Relaxed structures from a DFT study of an adlayer of NH3 on Al-terminated θ-CuAl2(001)

They can include metastable forms and reference structures, such as a clean host or a free molecule. Learned potentials proposed many of the starting structures, and made any amorphous part.

A slab (Al64Cu24H18N6), relaxed in rev-vdW-DF2 with the first 48 atoms held:
112
Lattice="12.0884 0 0 0 12.0884 0 0 0 22.5" pbc="T T F"
Al 3.979 0.957 6
Al 10.023 0.957 6
Al 0.957 2.065 6
Al 7.001 2.065 6
Al 5.088 3.979 6
Al 11.132 3.979 6
Al 2.065 5.088 6
Al 8.11 5.088 6
Al 3.979 7.001 6
Al 10.023 7.001 6
Al 0.957 8.11 6
Al 7.001 8.11 6
Al 5.088 10.023 6
Al 11.132 10.023 6
Al 2.065 11.132 6
Al 8.11 11.132 6
Cu 0 0 7.218
Cu 6.044 0 7.218
Cu 3.022 3.022 7.218
Cu 9.066 3.022 7.218
Cu 0 6.044 7.218
Cu 6.044 6.044 7.218
Cu 3.022 9.066 7.218
Cu 9.066 9.066 7.218
Al 2.065 0.957 8.435
Al 8.11 0.957 8.435
Al 5.088 2.065 8.435
Al 11.132 2.065 8.435
Al 0.957 3.979 8.435
Al 7.001 3.979 8.435
Al 3.979 5.088 8.435
Al 10.023 5.088 8.435
Al 2.065 7.001 8.435
Al 8.11 7.001 8.435
Al 5.088 8.11 8.435
Al 11.132 8.11 8.435
Al 0.957 10.023 8.435
Al 7.001 10.023 8.435
Al 3.979 11.132 8.435
Al 10.023 11.132 8.435
Cu 0 0 9.653
Cu 6.044 0 9.653
Cu 3.022 3.022 9.653
Cu 9.066 3.022 9.653
Cu 0 6.044 9.653
Cu 6.044 6.044 9.653
Cu 3.022 9.066 9.653
Cu 9.066 9.066 9.653
Al 3.954 0.949 10.798
Al 9.998 0.949 10.798
Al 5.058 3.974 10.833
Al 11.102 3.974 10.833
Al 2.072 5.104 10.815
Al 8.116 5.104 10.815
Al 3.976 7.003 10.821
Al 10.019 7.003 10.821
Al 2.064 11.143 10.804
Al 8.109 11.143 10.804
Al 0.923 2.056 10.874
Al 6.967 2.056 10.874
Al 0.965 8.152 10.855
Al 7.009 8.151 10.856
Al 5.094 10.056 10.888
Al 11.138 10.056 10.888
Cu 6.022 0.027 12.139
Cu 12.066 0.027 12.138
Cu 2.933 3.022 12.114
Cu 8.977 3.021 12.114
Cu 0.017 6.084 12.114
Cu 6.061 6.083 12.115
Cu 3.052 9.079 12.142
Cu 9.097 9.079 12.142
Al 0.793 3.947 13.054
Al 6.838 3.947 13.055
Al 3.916 5.14 13.099
Al 9.959 5.141 13.098
Al 5.194 8.208 13.054
Al 11.239 8.21 13.054
Al 4.921 2.033 13.181
Al 10.965 2.032 13.181
Al 2.075 7.02 13.221
Al 8.119 7.02 13.223
Al 1.1 10.17 13.226
Al 7.143 10.168 13.225
Al 2.053 0.949 13.257
Al 8.099 0.948 13.256
Al 3.944 11.188 13.251
Al 9.989 11.187 13.252
N 1.673 1.46 15.254
N 7.713 1.454 15.253
H 0.833 2.067 15.302
H 6.871 2.058 15.297
N 1.703 7.242 15.253
N 7.746 7.24 15.255
H 5.181 10.141 15.329
H 11.225 10.138 15.328
N 4.372 10.789 15.261
N 10.418 10.79 15.262
H 1.207 8.132 15.434
H 7.241 8.126 15.436
H 2.475 1.982 15.633
H 8.511 1.976 15.639
H 1.108 6.465 15.568
H 7.161 6.457 15.572
H 3.553 10.363 15.716
H 9.599 10.366 15.718
H 1.519 0.622 15.829
H 7.557 0.613 15.823
H 2.583 7.211 15.782
H 8.627 7.221 15.783
H 4.6 11.663 15.752
H 10.652 11.663 15.752

A slab (Al64Cu24H24N8), relaxed in rev-vdW-DF2 with the first 48 atoms held:
120
Lattice="12.0884 0 0 0 12.0884 0 0 0 22.5" pbc="T T F"
Al 3.979 0.957 6
Al 10.023 0.957 6
Al 0.957 2.065 6
Al 7.001 2.065 6
Al 5.088 3.979 6
Al 11.132 3.979 6
Al 2.065 5.088 6
Al 8.11 5.088 6
Al 3.979 7.001 6
Al 10.023 7.001 6
Al 0.957 8.11 6
Al 7.001 8.11 6
Al 5.088 10.023 6
Al 11.132 10.023 6
Al 2.065 11.132 6
Al 8.11 11.132 6
Cu 0 0 7.218
Cu 6.044 0 7.218
Cu 3.022 3.022 7.218
Cu 9.066 3.022 7.218
Cu 0 6.044 7.218
Cu 6.044 6.044 7.218
Cu 3.022 9.066 7.218
Cu 9.066 9.066 7.218
Al 2.065 0.957 8.435
Al 8.11 0.957 8.435
Al 5.088 2.065 8.435
Al 11.132 2.065 8.435
Al 0.957 3.979 8.435
Al 7.001 3.979 8.435
Al 3.979 5.088 8.435
Al 10.023 5.088 8.435
Al 2.065 7.001 8.435
Al 8.11 7.001 8.435
Al 5.088 8.11 8.435
Al 11.132 8.11 8.435
Al 0.957 10.023 8.435
Al 7.001 10.023 8.435
Al 3.979 11.132 8.435
Al 10.023 11.132 8.435
Cu 0 0 9.653
Cu 6.044 0 9.653
Cu 3.022 3.022 9.653
Cu 9.066 3.022 9.653
Cu 0 6.044 9.653
Cu 6.044 6.044 9.653
Cu 3.022 9.066 9.653
Cu 9.066 9.066 9.653
Al 0.947 2.075 10.797
Al 6.991 2.075 10.797
Al 5.096 3.971 10.803
Al 11.14 3.97 10.803
Al 0.946 8.12 10.796
Al 6.991 8.12 10.796
Al 5.096 10.014 10.803
Al 11.14 10.015 10.803
Al 3.977 0.958 10.886
Al 10.021 0.958 10.886
Al 2.064 5.09 10.886
Al 8.108 5.09 10.886
Al 3.976 7.002 10.885
Al 10.021 7.002 10.886
Al 2.064 11.134 10.886
Al 8.108 11.134 10.886
Cu 6.041 0 12.124
Cu 12.085 0 12.124
Cu 3.022 3.025 12.124
Cu 9.067 3.025 12.124
Cu 6.04 6.044 12.124
Cu 12.085 6.044 12.124
Cu 3.022 9.069 12.124
Cu 9.067 9.069 12.124
Al 2.025 0.998 13.135
Al 8.069 0.998 13.135
Al 3.997 5.069 13.13
Al 10.041 5.069 13.13
Al 2.023 7.043 13.135
Al 8.068 7.043 13.135
Al 3.999 11.112 13.13
Al 10.042 11.112 13.13
Al 5.117 2.094 13.223
Al 11.161 2.094 13.223
Al 0.928 3.95 13.223
Al 6.973 3.95 13.223
Al 5.116 8.138 13.222
Al 11.161 8.138 13.222
Al 0.929 9.994 13.222
Al 6.973 9.994 13.222
N 4.716 1.718 15.247
N 10.76 1.718 15.247
N 1.298 4.356 15.247
N 7.343 4.354 15.247
N 4.711 7.768 15.247
N 10.756 7.767 15.247
N 1.303 10.394 15.247
N 7.346 10.395 15.247
H 3.984 0.986 15.333
H 10.026 0.988 15.333
H 2.024 5.093 15.333
H 8.07 5.091 15.334
H 3.973 7.042 15.333
H 10.017 7.041 15.332
H 2.033 11.128 15.333
H 8.075 11.13 15.333
H 5.57 1.399 15.726
H 11.613 1.396 15.726
H 4.388 2.578 15.707
H 10.434 2.579 15.707
H 1.621 3.506 15.731
H 7.665 3.504 15.73
H 0.433 4.68 15.702
H 6.479 4.68 15.703
H 5.56 7.444 15.73
H 11.605 7.442 15.729
H 4.388 8.633 15.702
H 10.433 8.631 15.703
H 1.625 9.541 15.726
H 7.667 9.543 15.727
H 0.442 10.72 15.707
H 6.484 10.721 15.705

A slab (Al64Cu24H24N8), relaxed in rev-vdW-DF2 with the first 48 atoms held:
120
Lattice="12.0884 0 0 0 12.0884 0 0 0 22.5" pbc="T T F"
Al 3.979 0.957 6
Al 10.023 0.957 6
Al 0.957 2.065 6
Al 7.001 2.065 6
Al 5.088 3.979 6
Al 11.132 3.979 6
Al 2.065 5.088 6
Al 8.11 5.088 6
Al 3.979 7.001 6
Al 10.023 7.001 6
Al 0.957 8.11 6
Al 7.001 8.11 6
Al 5.088 10.023 6
Al 11.132 10.023 6
Al 2.065 11.132 6
Al 8.11 11.132 6
Cu 0 0 7.218
Cu 6.044 0 7.218
Cu 3.022 3.022 7.218
Cu 9.066 3.022 7.218
Cu 0 6.044 7.218
Cu 6.044 6.044 7.218
Cu 3.022 9.066 7.218
Cu 9.066 9.066 7.218
Al 2.065 0.957 8.435
Al 8.11 0.957 8.435
Al 5.088 2.065 8.435
Al 11.132 2.065 8.435
Al 0.957 3.979 8.435
Al 7.001 3.979 8.435
Al 3.979 5.088 8.435
Al 10.023 5.088 8.435
Al 2.065 7.001 8.435
Al 8.11 7.001 8.435
Al 5.088 8.11 8.435
Al 11.132 8.11 8.435
Al 0.957 10.023 8.435
Al 7.001 10.023 8.435
Al 3.979 11.132 8.435
Al 10.023 11.132 8.435
Cu 0 0 9.653
Cu 6.044 0 9.653
Cu 3.022 3.022 9.653
Cu 9.066 3.022 9.653
Cu 0 6.044 9.653
Cu 6.044 6.044 9.653
Cu 3.022 9.066 9.653
Cu 9.066 9.066 9.653
Al 3.97 0.947 10.799
Al 10.014 0.948 10.799
Al 2.075 5.097 10.801
Al 8.119 5.097 10.8
Al 3.97 6.992 10.799
Al 10.014 6.992 10.799
Al 2.075 11.141 10.8
Al 8.119 11.141 10.8
Al 0.956 2.066 10.886
Al 7.001 2.066 10.886
Al 5.088 3.978 10.885
Al 11.132 3.978 10.886
Al 0.956 8.11 10.886
Al 7.001 8.109 10.886
Al 5.089 10.021 10.885
Al 11.132 10.022 10.886
Cu 0.002 -0.001 12.124
Cu 6.046 -0.001 12.124
Cu 3.022 3.023 12.124
Cu 9.066 3.023 12.124
Cu 0.001 6.044 12.124
Cu 6.045 6.044 12.124
Cu 3.022 9.067 12.124
Cu 9.066 9.067 12.124
Al 5.057 2.034 13.131
Al 11.098 2.031 13.133
Al 0.984 4.006 13.13
Al 7.03 4.008 13.132
Al 5.056 8.078 13.132
Al 11.097 8.075 13.134
Al 0.983 10.049 13.129
Al 7.03 10.051 13.132
Al 2.097 0.928 13.221
Al 8.14 0.929 13.223
Al 3.952 5.116 13.222
Al 9.996 5.117 13.223
Al 2.096 6.972 13.221
Al 8.14 6.973 13.223
Al 3.952 11.16 13.223
Al 9.996 11.161 13.223
N 1.705 1.312 15.245
N 7.747 1.313 15.247
N 4.335 4.724 15.247
N 10.382 4.721 15.247
N 1.705 7.358 15.245
N 7.747 7.356 15.248
N 4.336 10.77 15.248
N 10.381 10.768 15.248
H 0.973 2.044 15.33
H 7.015 2.045 15.333
H 5.065 3.989 15.332
H 11.114 3.989 15.331
H 0.973 8.09 15.331
H 7.015 8.087 15.335
H 5.067 10.037 15.334
H 11.114 10.036 15.333
H 1.379 0.454 15.71
H 7.421 0.455 15.713
H 2.561 1.633 15.718
H 8.603 1.634 15.72
H 3.476 4.401 15.713
H 9.524 4.394 15.713
H 4.66 5.579 15.719
H 10.704 5.576 15.722
H 1.381 6.5 15.713
H 7.422 6.497 15.712
H 2.561 7.681 15.717
H 8.603 7.677 15.722
H 3.477 10.445 15.714
H 9.523 10.441 15.713
H 4.658 11.626 15.72
H 10.702 11.623 15.722

A slab (Al64Cu24H24N8), relaxed in rev-vdW-DF2 with the first 48 atoms held:
120
Lattice="12.0884 0 0 0 12.0884 0 0 0 22.5" pbc="T T F"
Al 3.979 0.957 6
Al 10.023 0.957 6
Al 0.957 2.065 6
Al 7.001 2.065 6
Al 5.088 3.979 6
Al 11.132 3.979 6
Al 2.065 5.088 6
Al 8.11 5.088 6
Al 3.979 7.001 6
Al 10.023 7.001 6
Al 0.957 8.11 6
Al 7.001 8.11 6
Al 5.088 10.023 6
Al 11.132 10.023 6
Al 2.065 11.132 6
Al 8.11 11.132 6
Cu 0 0 7.218
Cu 6.044 0 7.218
Cu 3.022 3.022 7.218
Cu 9.066 3.022 7.218
Cu 0 6.044 7.218
Cu 6.044 6.044 7.218
Cu 3.022 9.066 7.218
Cu 9.066 9.066 7.218
Al 2.065 0.957 8.435
Al 8.11 0.957 8.435
Al 5.088 2.065 8.435
Al 11.132 2.065 8.435
Al 0.957 3.979 8.435
Al 7.001 3.979 8.435
Al 3.979 5.088 8.435
Al 10.023 5.088 8.435
Al 2.065 7.001 8.435
Al 8.11 7.001 8.435
Al 5.088 8.11 8.435
Al 11.132 8.11 8.435
Al 0.957 10.023 8.435
Al 7.001 10.023 8.435
Al 3.979 11.132 8.435
Al 10.023 11.132 8.435
Cu 0 0 9.653
Cu 6.044 0 9.653
Cu 3.022 3.022 9.653
Cu 9.066 3.022 9.653
Cu 0 6.044 9.653
Cu 6.044 6.044 9.653
Cu 3.022 9.066 9.653
Cu 9.066 9.066 9.653
Al 0.926 2.085 10.776
Al 6.987 2.065 10.81
Al 5.094 3.965 10.829
Al 11.12 3.97 10.812
Al 0.939 8.124 10.788
Al 6.979 8.13 10.788
Al 5.079 10.039 10.832
Al 11.131 10.019 10.82
Al 8.115 11.142 10.838
Al 10.018 0.948 10.877
Al 3.952 0.985 10.867
Al 8.094 5.045 10.899
Al 2.048 5.102 10.888
Al 3.952 7.002 10.867
Al 10.022 6.967 10.858
Al 2.039 11.15 10.877
Cu 6.008 0.031 12.126
Cu 2.997 3.061 12.122
Cu 6.031 6.047 12.134
Cu 12.075 6.036 12.128
Cu 9.088 9.025 12.086
Cu 3.02 9.111 12.134
Cu 12.045 12.077 12.118
Cu 9.026 2.963 12.177
Al 8.154 6.953 13.032
Al 3.926 5.158 13.114
Al 6.957 9.941 13.063
Al 9.953 11.095 13.128
Al 3.883 11.254 13.082
Al 8 0.95 13.225
Al 1.896 1.094 13.168
Al 5.053 2.111 13.235
Al 11.132 2.065 13.235
Al 0.904 3.949 13.235
Al 6.942 3.935 13.242
Al 10.082 4.984 13.182
Al 1.956 7.135 13.177
Al 5.072 8.113 13.209
Al 11.155 8.117 13.229
Al 0.907 10 13.223
N 10.639 7.831 15.24
N 1.246 10.438 15.245
H 6.691 0.084 15.302
N 7.562 0.64 15.33
H 3.518 1.432 15.281
N 10.893 1.598 15.275
N 4.401 1.984 15.266
N 1.215 4.444 15.251
N 7.24 4.528 15.251
H 1.897 5.224 15.321
H 7.945 5.295 15.255
H 10.012 7.008 15.322
N 4.766 7.924 15.254
H 1.901 11.24 15.331
H 10.46 0.659 15.366
H 4.182 2.959 15.523
H 4.023 7.234 15.462
H 6.345 4.893 15.608
H 10.134 8.664 15.576
H 4.493 8.847 15.621
H 8.295 0.005 15.682
H 11.837 1.558 15.686
H 0.315 4.748 15.65
H 5.639 7.649 15.723
H 1.646 9.619 15.724
H 0.357 10.68 15.705
H 10.339 2.291 15.797
H 1.56 3.645 15.801
H 11.469 7.685 15.83
H 7.566 3.795 15.896
H 7.441 1.415 16.002
H 5.027 1.603 15.988

A slab (Al64Cu24H24N8), relaxed in rev-vdW-DF2 with the first 48 atoms held:
120
Lattice="12.0884 0 0 0 12.0884 0 0 0 22.5" pbc="T T F"
Al 3.979 0.957 6
Al 10.023 0.957 6
Al 0.957 2.065 6
Al 7.001 2.065 6
Al 5.088 3.979 6
Al 11.132 3.979 6
Al 2.065 5.088 6
Al 8.11 5.088 6
Al 3.979 7.001 6
Al 10.023 7.001 6
Al 0.957 8.11 6
Al 7.001 8.11 6
Al 5.088 10.023 6
Al 11.132 10.023 6
Al 2.065 11.132 6
Al 8.11 11.132 6
Cu 0 0 7.218
Cu 6.044 0 7.218
Cu 3.022 3.022 7.218
Cu 9.066 3.022 7.218
Cu 0 6.044 7.218
Cu 6.044 6.044 7.218
Cu 3.022 9.066 7.218
Cu 9.066 9.066 7.218
Al 2.065 0.957 8.435
Al 8.11 0.957 8.435
Al 5.088 2.065 8.435
Al 11.132 2.065 8.435
Al 0.957 3.979 8.435
Al 7.001 3.979 8.435
Al 3.979 5.088 8.435
Al 10.023 5.088 8.435
Al 2.065 7.001 8.435
Al 8.11 7.001 8.435
Al 5.088 8.11 8.435
Al 11.132 8.11 8.435
Al 0.957 10.023 8.435
Al 7.001 10.023 8.435
Al 3.979 11.132 8.435
Al 10.023 11.132 8.435
Cu 0 0 9.653
Cu 6.044 0 9.653
Cu 3.022 3.022 9.653
Cu 9.066 3.022 9.653
Cu 0 6.044 9.653
Cu 6.044 6.044 9.653
Cu 3.022 9.066 9.653
Cu 9.066 9.066 9.653
Al 3.953 0.941 10.802
Al 0.957 2.09 10.824
Al 2.069 5.105 10.812
Al 8.122 5.085 10.81
Al 3.967 7.004 10.81
Al 10.02 6.984 10.812
Al 11.131 9.998 10.823
Al 8.136 11.148 10.803
Al 10.049 0.954 10.865
Al 7.024 2.082 10.865
Al 5.115 3.999 10.864
Al 11.144 4 10.879
Al 0.944 8.089 10.879
Al 6.974 8.089 10.863
Al 5.065 10.005 10.864
Al 2.041 11.134 10.866
Cu 0.001 0 12.125
Cu 6.046 0 12.123
Cu 3.079 3.071 12.086
Cu 0 6.044 12.126
Cu 6.044 6.044 12.134
Cu 9.009 9.018 12.086
Cu 9.135 2.989 12.171
Cu 2.954 9.1 12.17
Al 5.176 2.147 13.029
Al 6.908 9.937 13.027
Al 2.151 0.991 13.096
Al 1.024 3.962 13.137
Al 11.062 8.126 13.137
Al 9.941 11.096 13.097
Al 8.104 0.93 13.211
Al 11.214 2.059 13.201
Al 7.163 4.088 13.223
Al 3.971 5.127 13.242
Al 10.013 5.117 13.222
Al 2.075 6.973 13.222
Al 8.116 6.962 13.243
Al 4.92 7.995 13.229
Al 0.874 10.028 13.201
Al 3.99 11.158 13.211
N 4.325 4.629 15.247
N 7.759 7.458 15.248
H 10.645 0.583 15.3
N 7.641 1.186 15.257
H 6.622 1.347 15.326
N 11.082 1.525 15.256
H 5.191 4.059 15.307
N 10.518 4.945 15.265
N 1.567 7.139 15.265
H 6.891 8.023 15.308
N 1.021 10.556 15.256
H 5.475 10.803 15.335
N 4.448 10.897 15.259
H 1.45 11.502 15.296
H 11.407 4.42 15.381
H 0.68 7.666 15.383
H 12.057 1.468 15.585
H 3.542 4.072 15.617
H 10.658 5.903 15.618
H 1.424 6.179 15.612
H 8.539 8.019 15.618
H 0.05 10.603 15.601
H 8.084 2.01 15.687
H 4.058 10.032 15.662
H 7.902 0.34 15.782
H 9.769 4.509 15.822
H 4.438 5.475 15.822
H 7.651 6.612 15.823
H 2.317 7.569 15.826
H 4.13 11.712 15.8
H 10.576 2.147 15.901
H 1.543 9.936 15.889

A slab (Al64Cu24H30N10), relaxed in rev-vdW-DF2 with the first 48 atoms held:
128
Lattice="12.0884 0 0 0 12.0884 0 0 0 22.5" pbc="T T F"
Al 3.979 0.957 6
Al 10.023 0.957 6
Al 0.957 2.065 6
Al 7.001 2.065 6
Al 5.088 3.979 6
Al 11.132 3.979 6
Al 2.065 5.088 6
Al 8.11 5.088 6
Al 3.979 7.001 6
Al 10.023 7.001 6
Al 0.957 8.11 6
Al 7.001 8.11 6
Al 5.088 10.023 6
Al 11.132 10.023 6
Al 2.065 11.132 6
Al 8.11 11.132 6
Cu 0 0 7.218
Cu 6.044 0 7.218
Cu 3.022 3.022 7.218
Cu 9.066 3.022 7.218
Cu 0 6.044 7.218
Cu 6.044 6.044 7.218
Cu 3.022 9.066 7.218
Cu 9.066 9.066 7.218
Al 2.065 0.957 8.435
Al 8.11 0.957 8.435
Al 5.088 2.065 8.435
Al 11.132 2.065 8.435
Al 0.957 3.979 8.435
Al 7.001 3.979 8.435
Al 3.979 5.088 8.435
Al 10.023 5.088 8.435
Al 2.065 7.001 8.435
Al 8.11 7.001 8.435
Al 5.088 8.11 8.435
Al 11.132 8.11 8.435
Al 0.957 10.023 8.435
Al 7.001 10.023 8.435
Al 3.979 11.132 8.435
Al 10.023 11.132 8.435
Cu 0 0 9.653
Cu 6.044 0 9.653
Cu 3.022 3.022 9.653
Cu 9.066 3.022 9.653
Cu 0 6.044 9.653
Cu 6.044 6.044 9.653
Cu 3.022 9.066 9.653
Cu 9.066 9.066 9.653
Al 3.957 0.937 10.798
Al 10.017 0.957 10.84
Al 2.052 5.093 10.816
Al 8.124 5.099 10.813
Al 3.952 6.99 10.793
Al 10.007 7.001 10.821
Al 11.148 10.008 10.824
Al 2.058 11.13 10.816
Al 0.95 2.105 10.853
Al 6.99 2.061 10.87
Al 5.077 3.965 10.869
Al 11.129 4.018 10.893
Al 0.961 8.109 10.868
Al 6.963 8.093 10.85
Al 5.059 10.003 10.869
Al 8.098 11.114 10.851
Cu 0.006 0.062 12.11
Cu 3.023 3.028 12.107
Cu 6.01 6.01 12.102
Cu 9.007 9.027 12.144
Cu 2.978 9.076 12.109
Cu 9.105 3.008 12.169
Cu 12.051 6.103 12.162
Cu 6.049 12.025 12.153
Al 9.933 11.197 13.002
Al 6.973 3.946 13.083
Al 4.987 8.034 13.135
Al 0.894 10.073 13.128
Al 2.099 0.954 13.203
Al 8.05 0.998 13.231
Al 5.01 1.96 13.153
Al 11.191 2.096 13.196
Al 0.996 4.048 13.154
Al 3.927 5.111 13.217
Al 9.975 5.13 13.234
Al 8.054 6.934 13.208
Al 2.075 6.995 13.212
Al 11.066 8.139 13.194
Al 6.92 9.926 13.177
Al 3.93 11.138 13.207
H 10.173 0.688 15.165
N 10.985 1.335 15.218
N 4.246 4.664 15.249
N 7.406 10.291 15.23
H 8.346 10.741 15.195
N 2.077 1.533 15.277
N 7.612 1.471 15.31
H 4.89 3.852 15.334
H 11.347 4.252 15.319
N 10.431 4.752 15.286
H 7.156 5.812 15.339
N 7.316 6.838 15.332
N 1.88 7.455 15.262
N 10.62 8.303 15.299
N 4.021 10.609 15.258
H 11.79 0.714 15.372
H 6.585 1.381 15.428
H 3.084 1.726 15.422
H 1.552 2.42 15.414
H 7.793 2.482 15.432
H 6.384 7.306 15.355
H 1.393 8.364 15.379
H 10.577 9.331 15.41
H 4.531 9.712 15.388
H 9.697 7.912 15.537
H 3.038 10.464 15.541
H 2.837 7.551 15.638
H 9.7 4.171 15.723
H 3.341 4.422 15.677
H 6.763 10.93 15.716
H 4.639 5.46 15.768
H 1.398 6.72 15.8
H 7.465 9.436 15.796
H 10.518 5.602 15.858
H 4.418 11.335 15.873
H 1.792 0.845 15.988
H 10.893 1.957 16.033
H 11.299 7.96 15.994
H 8.086 0.952 16.062
H 7.818 7.063 16.206

A slab (Al64Cu24H30N10), relaxed in rev-vdW-DF2 with the first 48 atoms held:
128
Lattice="12.0884 0 0 0 12.0884 0 0 0 22.5" pbc="T T F"
Al 3.979 0.957 6
Al 10.023 0.957 6
Al 0.957 2.065 6
Al 7.001 2.065 6
Al 5.088 3.979 6
Al 11.132 3.979 6
Al 2.065 5.088 6
Al 8.11 5.088 6
Al 3.979 7.001 6
Al 10.023 7.001 6
Al 0.957 8.11 6
Al 7.001 8.11 6
Al 5.088 10.023 6
Al 11.132 10.023 6
Al 2.065 11.132 6
Al 8.11 11.132 6
Cu 0 0 7.218
Cu 6.044 0 7.218
Cu 3.022 3.022 7.218
Cu 9.066 3.022 7.218
Cu 0 6.044 7.218
Cu 6.044 6.044 7.218
Cu 3.022 9.066 7.218
Cu 9.066 9.066 7.218
Al 2.065 0.957 8.435
Al 8.11 0.957 8.435
Al 5.088 2.065 8.435
Al 11.132 2.065 8.435
Al 0.957 3.979 8.435
Al 7.001 3.979 8.435
Al 3.979 5.088 8.435
Al 10.023 5.088 8.435
Al 2.065 7.001 8.435
Al 8.11 7.001 8.435
Al 5.088 8.11 8.435
Al 11.132 8.11 8.435
Al 0.957 10.023 8.435
Al 7.001 10.023 8.435
Al 3.979 11.132 8.435
Al 10.023 11.132 8.435
Cu 0 0 9.653
Cu 6.044 0 9.653
Cu 3.022 3.022 9.653
Cu 9.066 3.022 9.653
Cu 0 6.044 9.653
Cu 6.044 6.044 9.653
Cu 3.022 9.066 9.653
Cu 9.066 9.066 9.653
Al 3.94 0.918 10.796
Al 10.018 0.945 10.846
Al 2.073 5.096 10.798
Al 8.091 5.069 10.809
Al 3.967 6.996 10.846
Al 9.984 6.962 10.777
Al 2.036 11.103 10.824
Al 8.118 11.139 10.798
Al 0.954 2.061 10.872
Al 7.009 2.062 10.891
Al 5.085 3.987 10.892
Al 11.138 3.967 10.857
Al 0.956 8.103 10.887
Al 6.989 8.116 10.857
Al 5.083 10.02 10.872
Al 11.125 10.023 10.887
Cu 3.018 3.005 12.097
Cu 12.062 6.023 12.094
Cu 9.045 9.04 12.094
Cu 6.027 12.084 12.097
Cu 9.086 2.977 12.164
Cu 5.999 6.064 12.164
Cu 3.017 9.029 12.171
Cu 12.051 12.083 12.171
Al 5.079 2.057 13.083
Al 0.98 3.994 13.127
Al 11.093 8.071 13.069
Al 7.015 10.046 13.127
Al 2.076 0.92 13.205
Al 8.089 0.882 13.246
Al 11.144 2.066 13.186
Al 7.074 4.052 13.169
Al 3.905 5.068 13.246
Al 9.983 5.092 13.197
Al 2.02 6.914 13.238
Al 8.114 6.961 13.198
Al 5.088 8.121 13.186
Al 0.996 10.062 13.213
Al 3.941 11.143 13.204
Al 9.936 11.086 13.238
H 6.542 1.655 15.205
H 4.676 3.521 15.205
N 10.453 4.894 15.246
N 7.915 7.431 15.246
H 0.422 7.594 15.224
H 10.614 9.487 15.224
N 7.528 1.309 15.282
N 2.072 1.529 15.254
N 10.991 1.511 15.283
H 11.359 4.389 15.349
N 4.334 4.508 15.282
N 1.345 7.11 15.28
N 4.533 7.972 15.284
H 7.411 8.337 15.349
N 10.132 10.411 15.28
N 4.55 11.139 15.254
H 4.745 0.055 15.416
H 11.65 0.723 15.357
H 3.076 1.725 15.416
H 1.556 2.424 15.384
H 3.742 8.628 15.355
H 5.445 10.625 15.385
H 10.056 1.142 15.502
H 4.169 7.037 15.51
H 10.571 5.839 15.642
H 1.193 6.139 15.598
H 8.861 7.548 15.642
H 9.162 10.261 15.6
H 8.039 2.061 15.766
H 9.714 4.416 15.782
H 5.09 5.017 15.761
H 7.437 6.692 15.783
H 7.536 0.462 15.868
H 3.489 4.52 15.872
H 1.773 0.838 15.957
H 11.254 2.216 15.986
H 1.894 7.597 16
H 5.237 8.242 15.985
H 3.859 10.839 15.957
H 10.621 10.96 15.999
